Relaxed crystal structures

Ti2TcFe (P4/mmm), relaxed in r2SCAN:
{"group": "P4/mmm", "cell": {"a": 3.07, "c": 6.027}, "sites": [["Fe", "1a", 0, 0, 0], ["Tc", "1b", 0, 0, 0.5], ["Ti", "2h", 0.5, 0.5, 0.2479]]}

Ti2TcFe (P4/mmm), no spin, relaxed in r2SCAN:
{"group": "P4/mmm", "cell": {"a": 3.015, "c": 6.059}, "sites": [["Fe", "1a", 0, 0, 0], ["Tc", "1b", 0, 0, 0.5], ["Ti", "2h", 0.5, 0.5, 0.2425]]}

TcFeAl2 (Fm-3m), relaxed in r2SCAN:
{"group": "Fm-3m", "cell": {"a": 5.973}, "sites": [["Fe", "4a", 0, 0, 0], ["Tc", "4b", 0.5, 0.5, 0.5], ["Al", "8c", 0.25, 0.25, 0.25]]}

Ti2TcFe (R-3m), relaxed in r2SCAN:
{"group": "R-3m", "cell": {"a": 4.281, "c": 21.288}, "sites": [["Ti", "3a", 0, 0, 0], ["Ti", "3b", 0, 0, 0.5], ["Ti", "6c", 0, 0, 0.249], ["Fe", "6c", 0, 0, 0.1273], ["Tc", "6c", 0, 0, 0.3769]]}

Ti2TcFe (P4/mmm), relaxed in r2SCAN:
{"group": "P4/mmm", "cell": {"a": 4.284, "c": 3.077}, "sites": [["Tc", "1a", 0, 0, 0], ["Fe", "1c", 0.5, 0.5, 0], ["Ti", "2e", 0, 0.5, 0.5]]}
